Relaxed surfaces of Sc3In3Te4I4 (R3m)

Miller indices refer to the conventional cell with roughly a = 8.3 Å, c = 24.2 Å. A slab's termination, or an adsorbate's site, needn't be the most stable one. Unless it was free, the lattice is the bulk crystal's, which may come from another functional.

A (01-15) slab (12 I, 9 In, 9 Sc and 12 Te atoms), relaxed in r2SCAN+rVV10 with the first 17 atoms held:
42
Lattice="8.4761 0 0 4.2381 14.5667 0 0 0 27.5667" pbc="T T F"
Te 8.476 11.732 11.434
I 4.238 11.893 11.475
In 4.238 6.204 12.148
Sc 6.5 13.664 12.322
Sc 10.453 13.664 12.322
I 8.476 1.036 12.916
Te 4.238 1.017 12.982
I 6.455 8.668 13.56
I 10.497 8.668 13.56
In 2.237 3.293 14.029
In 6.239 3.293 14.029
Sc 8.476 10.789 14.18
Te 6.402 12.566 14.932
Te 10.55 12.566 14.932
Te 4.238 5.566 15.419
I 8.476 5.728 15.46
In 8.476 0.038 16.132
I 4.238 3.784 7.16
Te 8.476 3.417 7.451
Sc 1.995 5.2 8.447
Sc 6.481 5.2 8.447
Te 8.476 7.31 8.545
I 4.238 7.231 8.677
I 2.045 0.304 9.63
I 6.431 0.304 9.63
Sc 8.476 2.338 10.059
In 6.527 9.25 10.283
In 10.425 9.25 10.283
Te 2.034 4.23 10.985
Te 6.442 4.23 10.985
Sc 2.211 7.41 16.409
Sc 6.265 7.41 16.409
Te 4.238 9.33 17.029
I 8.476 9.504 17.093
I 2.249 2.338 17.384
I 6.227 2.338 17.384
In 5.888 11.848 17.782
In 11.064 11.848 17.782
Sc 4.238 4.331 17.949
Te 2.241 6.153 18.863
Te 6.235 6.153 18.863
In 8.476 7.429 20.397

A (01-15) slab (12 I, 9 In, 9 Sc and 12 Te atoms), relaxed in r2SCAN+rVV10 with the first 14 atoms held:
42
Lattice="8.4761 0 0 4.2381 14.5667 0 0 0 26.3664" pbc="T T F"
Te 8.476 11.732 11.434
I 4.238 11.893 11.475
In 4.238 6.204 12.148
Sc 6.5 13.664 12.322
Sc 10.453 13.664 12.322
I 8.476 1.036 12.916
Te 4.238 1.017 12.982
I 6.455 8.668 13.56
I 10.497 8.668 13.56
In 2.237 3.293 14.029
In 6.239 3.293 14.029
Sc 8.476 10.789 14.18
Te 6.402 12.566 14.932
Te 10.55 12.566 14.932
I 4.238 3.701 7.05
Te 8.476 3.35 7.423
Sc 2.001 5.18 8.315
Sc 6.475 5.18 8.315
I 4.238 7.218 8.383
Te 8.476 7.272 8.448
In 8.476 12.878 8.45
I 2.03 0.274 9.545
I 6.446 0.274 9.545
Sc 8.476 2.478 10.124
In 6.459 9.04 10.372
In 10.493 9.04 10.372
Te 2.086 4.233 10.873
Te 6.39 4.233 10.873
Te 4.238 5.563 15.201
I 8.476 5.704 15.212
Sc 2.19 7.301 16.418
Sc 6.286 7.301 16.418
In 4.238 14.534 16.871
I 8.476 9.428 16.983
I 2.27 2.142 17.121
I 6.206 2.142 17.121
Te 4.238 9.224 17.063
Sc 4.238 4.381 17.82
In 5.959 11.673 17.789
In 10.994 11.673 17.789
Te 2.153 5.932 18.724
Te 6.323 5.932 18.724

A (01-12) slab (16 I, 12 In, 12 Sc and 16 Te atoms), relaxed in r2SCAN+rVV10 with the first 12 atoms held:
56
Lattice="9.2984 0 0 0 16.9523 0 0 0 27.3834" pbc="T T F"
Te 3.607 2.164 13.261
Sc 1.678 4.238 13.344
Te 3.607 6.312 13.261
Te 3.607 10.64 13.261
Sc 1.678 12.714 13.344
Te 3.607 14.788 13.261
In 5.963 0 13.472
In 5.963 8.476 13.472
I 8.794 2.217 13.692
I 8.794 6.259 13.692
I 8.794 10.693 13.692
I 8.794 14.735 13.692
I 3.113 2.172 7.552
I 3.113 6.304 7.552
Te 5.238 12.714 9.661
I 5.317 8.57 10.003
I 5.317 16.858 10.003
Sc 3.388 2.216 10.244
Sc 3.388 6.26 10.244
In 7.905 2.283 10.292
Te 5.52 4.238 10.257
In 7.905 6.193 10.292
I 1.4 8.598 10.326
I 1.4 16.83 10.326
Te 1.269 4.238 10.55
In 7.772 10.826 10.484
Te 1.271 12.714 10.496
In 7.772 14.603 10.484
Sc 3.377 10.707 10.587
Sc 3.377 14.721 10.587
In 4.054 1.896 16.289
In 4.054 6.58 16.289
Te 1.544 8.614 16.336
Te 1.544 16.814 16.336
I 1.61 4.238 16.42
I 6.77 12.714 16.5
Sc 8.922 1.944 16.596
Sc 8.922 6.532 16.596
Sc 8.763 10.56 16.65
I 1.605 12.714 16.557
Sc 8.763 14.868 16.65
Te 6.752 0.035 16.689
Te 6.752 8.441 16.689
I 6.965 4.238 16.774
Sc 7.305 0.261 19.438
Sc 7.305 8.215 19.438
In 1.925 8.861 19.364
In 1.925 16.568 19.364
Te 0.054 2.1 19.485
Te 0.054 6.376 19.485
Te 8.61 10.655 19.546
Te 8.61 14.773 19.546
In 2.441 4.238 19.697
In 1.64 12.714 19.987
I 5.11 1.27 20.663
I 5.11 7.206 20.663

A (10-17) slab (16 I, 12 In, 12 Sc and 16 Te atoms), relaxed in r2SCAN+rVV10 with the first 25 atoms held:
56
Lattice="8.4761 0 0 -4.2381 18.8648 0 0 0 29.071" pbc="T T F"
In 2.237 9.279 11.979
In 6.239 9.279 11.979
I 4.238 15.849 12.233
Te 0 15.901 12.391
Te 2.074 6.209 12.891
Te 6.402 6.209 12.891
Sc 1.977 3.417 13.36
Sc 6.5 3.417 13.36
In 0 12.797 13.603
I 2.217 0.471 13.843
I 6.259 0.471 13.843
I 0 9.546 14.481
Te 4.238 9.612 14.462
Sc 0 6.525 14.795
In -2.001 15.943 15.055
In 2.001 15.943 15.055
I 4.238 3.649 15.31
Te 0 3.701 15.468
Te -2.164 12.874 15.968
Te 2.164 12.874 15.968
Sc -2.261 10.081 16.437
Sc 2.261 10.081 16.437
In 0 0.597 16.68
I 2.021 7.136 16.919
I 6.455 7.136 16.919
In 4.238 18.063 7.739
I 4.238 15.022 8.323
Te 0 14.921 8.421
In 1.672 2.091 8.878
In 6.804 2.091 8.878
Te -2.018 18.241 9.861
Te 2.018 18.241 9.861
Sc -1.975 15.272 10.278
Sc 1.975 15.272 10.278
In 4.238 6.792 10.906
I -2.182 12.512 11.081
I 2.182 12.512 11.081
I 4.238 2.983 11.28
Te 0 2.992 11.409
Sc 0 18.686 11.771
Te 0 16.351 17.711
I 4.238 16.115 17.756
Sc 4.238 13.03 17.873
In 2.525 3.882 18.155
In 5.951 3.882 18.155
I 0 10.303 18.308
Te 4.238 10.28 18.477
Te 1.827 1.104 19.129
Te 6.649 1.104 19.129
Sc 0 18.813 19.058
Sc -2.074 16.264 19.842
Sc 2.074 16.264 19.842
I -2.178 13.534 20.119
I 2.178 13.534 20.119
Te 0 17.266 21.493
I 4.238 17.01 21.599

A (10-11) slab (8 I, 6 In, 6 Sc and 8 Te atoms), relaxed in r2SCAN+rVV10 with the first 10 atoms held:
28
Lattice="8.4761 0 0 -4.2381 8.2765 0 0 0 28.7631" pbc="T T F"
Sc 0 8.25 12.426
In -2.001 3.909 12.59
In 2.001 3.909 12.59
I -2.021 7.079 14.301
I 2.021 7.079 14.301
I 4.238 2.227 14.462
Te 0 2.286 14.499
Sc 1.977 1.132 16.168
Sc 6.5 1.132 16.168
In 4.238 5.055 16.292
Te 0 7.416 7.34
I 4.238 8.145 7.419
In 0 2.668 9.075
Sc -2.016 7.242 9.198
Sc 2.016 7.242 9.198
I 4.238 5.393 10.055
Te 2.16 1.178 10.872
Te 6.316 1.178 10.872
Te 0 5.842 10.89
I 0 7.948 17.624
Te 4.238 7.939 17.825
Te 2.088 3.332 17.871
Te 6.388 3.332 17.871
Sc 0 2.11 19.33
In -2.01 6.772 19.932
In 2.01 6.772 19.932
I 1.976 1.245 21.271
I 6.5 1.245 21.271

A (0001) slab (8 I, 6 In, 6 Sc and 8 Te atoms), relaxed in r2SCAN+rVV10 with the first 10 atoms held:
28
Lattice="8.4761 0 0 -4.2381 7.3406 0 0 0 28.312" pbc="T T F"
In -2.001 3.739 12.956
In 2.001 3.739 12.956
In 0 7.204 12.956
Te 0 4.894 15.356
I 2.021 1.167 15.479
I 6.455 1.167 15.479
I 4.238 5.007 15.479
Sc 0 2.611 17.151
Sc -1.977 6.035 17.151
Sc 1.977 6.035 17.151
Te 0 0 7.551
I 4.238 0.05 7.759
I 2.163 3.645 7.759
I 6.314 3.645 7.759
Sc 1.977 1.141 9.228
Sc 6.499 1.141 9.228
Sc 4.238 5.058 9.228
I 4.238 2.447 10.901
Te 0 2.29 11.052
Te -2.255 6.196 11.052
Te 2.255 6.196 11.052
I 0 0 18.84
Te -2.052 3.709 18.785
Te 2.052 3.709 18.785
Te 0 7.264 18.785
In 2.545 1.469 20.81
In 5.931 1.469 20.81
In 4.238 4.402 20.81

A (10-14) slab (12 I, 9 In, 9 Sc and 12 Te atoms), relaxed in r2SCAN+rVV10 with the first 14 atoms held:
42
Lattice="8.4761 0 0 0 12.582 0 0 0 28.3608" pbc="T T F"
I 4.238 2.893 12.12
Te 0 2.962 12.117
In 4.238 6.26 12.063
I 2.217 12.541 13.894
I 6.259 12.541 13.894
Sc 1.977 2.934 14.147
Sc 6.5 2.934 14.147
In 2.237 8.955 14.24
In 6.239 8.955 14.24
Te 2.074 5.756 14.374
Te 6.402 5.756 14.374
I 4.238 2.682 16.094
Te 0 2.694 16.26
Sc 0 5.597 16.298
In 0 0.119 7.711
Te 4.238 9.457 7.709
I 0 9.571 7.665
In 1.665 2.797 9.437
In 6.811 2.797 9.437
Sc 2.265 9.396 9.587
Sc 6.211 9.396 9.587
I 2.037 6.541 9.769
I 6.439 6.541 9.769
Te 2.181 12.381 9.844
Te 6.295 12.381 9.844
Sc 4.238 12.353 11.705
I 0 9.477 11.75
Te 4.238 9.48 11.838
In 0 11.91 16.386
I 0 8.512 16.895
Te 4.238 8.668 16.922
I 2.044 5.575 18.609
I 6.432 5.575 18.609
In 2.322 2.041 18.707
In 6.154 2.041 18.707
Sc 4.238 10.796 18.69
Sc 2.128 8.367 19.013
Sc 6.349 8.367 19.013
Te 1.754 11.661 19.047
Te 6.722 11.661 19.047
Te 4.238 8.822 20.83
I 0 8.432 20.961

A (02-21) slab (12 I, 9 In, 9 Sc and 12 Te atoms), relaxed in r2SCAN+rVV10 with the first 19 atoms held:
42
Lattice="8.4761 0 0 -4.2381 16.0012 0 0 0 26.5906" pbc="T T F"
Te 2.074 0.669 11.058
Te 6.402 0.669 11.058
I 0 8.621 11.077
Te 4.238 8.658 11.135
Sc 4.238 14.927 11.886
Sc 2.261 6.888 12.13
Sc 6.215 6.888 12.13
I 0 5.079 12.89
Te 4.238 4.941 12.984
I -2.217 13.053 13.058
I 2.217 13.053 13.058
In 2.237 2.391 13.758
In 6.239 2.391 13.758
In 0 10.36 13.96
I 0 0.059 14.704
Te 2.164 8.108 14.685
Te 6.312 8.108 14.685
Te 4.238 0.096 14.763
Sc 4.238 6.365 15.514
Te 0 0.579 7.048
I 4.238 1.133 7.44
I 0 13.475 8.602
Sc -2.217 15.52 8.565
Sc 2.217 15.52 8.565
Te 4.238 13.474 9.421
I 2.095 5.584 9.618
I 6.381 5.584 9.618
In 4.238 3.273 10.082
In -2.301 11.047 10.293
In 2.301 11.047 10.293
Sc -2.184 14.076 15.773
Sc 2.184 14.076 15.773
I 4.238 12.177 16.474
Te 0 12.649 16.777
I 2.283 4.868 17.071
I 6.193 4.868 17.071
Sc 0 15.743 17.499
In 0 1.779 17.625
In -1.559 7.816 17.569
In 1.559 7.816 17.569
Te -2.477 15.392 18.384
Te 2.477 15.392 18.384

A (0001) slab (24 I, 18 In, 18 Sc and 24 Te atoms), relaxed in r2SCAN+rVV10 with the first 42 atoms held:
84
Lattice="14.6811 0 0 7.3406 12.7142 0 0 0 30.713" pbc="T T F"
Sc 12.399 0 11.645
Sc 1.141 1.977 11.645
Sc 8.482 2.261 11.645
Sc 5.058 4.238 11.645
Sc 8.482 6.215 11.645
Sc 15.822 6.5 11.645
Sc 12.399 8.476 11.645
Sc 15.822 10.453 11.645
Sc 8.482 10.738 11.645
Te 2.395 0 13.242
I 9.787 0 13.196
Te 13.484 2.074 13.242
Te 6.143 2.164 13.242
I 2.447 4.238 13.196
Te 9.735 4.238 13.242
Te 6.143 6.312 13.242
Te 13.484 6.402 13.242
I 9.787 8.476 13.196
Te 17.076 8.476 13.242
Te 6.143 10.64 13.242
Te 13.484 10.55 13.242
In 7.204 0 15.356
In 3.739 2.001 15.356
In 11.079 2.237 15.356
In 14.545 4.238 15.356
In 11.079 6.239 15.356
In 3.739 6.475 15.356
In 7.204 8.476 15.356
In 18.42 10.477 15.356
In 11.079 10.713 15.356
Te 4.894 0 17.757
Te 12.234 4.238 17.757
Te 4.894 8.476 17.757
I 12.347 0 17.88
I 1.167 2.021 17.88
I 8.507 2.217 17.88
I 5.007 4.238 17.88
I 8.507 6.259 17.88
I 15.848 6.455 17.88
I 12.347 8.476 17.88
I 15.848 10.497 17.88
I 8.507 10.693 17.88
In 13.533 1.989 7.879
In 9.637 4.238 7.879
In 13.533 6.488 7.879
Te 14.677 0.006 9.861
I 10.999 2.098 9.874
Te 7.348 4.238 9.861
I 14.704 4.238 9.874
I 10.999 6.377 9.874
Te 14.677 8.47 9.861
I 7.485 0.028 10.015
I 3.574 2.23 10.016
I 18.255 6.246 10.015
I 7.484 8.448 10.016
I 10.963 10.456 10.015
I 18.304 10.734 10.015
Sc 6.071 1.983 19.528
Sc 13.411 2.255 19.527
Sc 9.929 4.266 19.527
Sc 6.021 6.465 19.529
Sc 20.704 10.487 19.528
Sc 9.929 12.685 19.529
Sc 13.419 6.291 19.57
Sc 17.206 8.476 19.571
Sc 13.419 10.663 19.571
Te 3.732 2.012 21.14
Te 11.072 2.225 21.141
Te 14.62 4.251 21.069
Te 11.053 6.311 21.069
Te 18.369 6.414 21.072
Te 7.217 8.476 21.14
Te 18.369 10.539 21.069
Te 11.052 10.639 21.072
Te 14.623 12.702 21.069
I 14.681 8.476 21.222
I 14.681 0.003 21.299
I 7.343 4.239 21.299
In 8.763 1.503 23.089
In 16.113 2.752 23.089
In 4.276 4.373 23.089
In 9.008 6.854 23.089
In 8.99 10.128 23.089
In 18.942 12.579 23.089
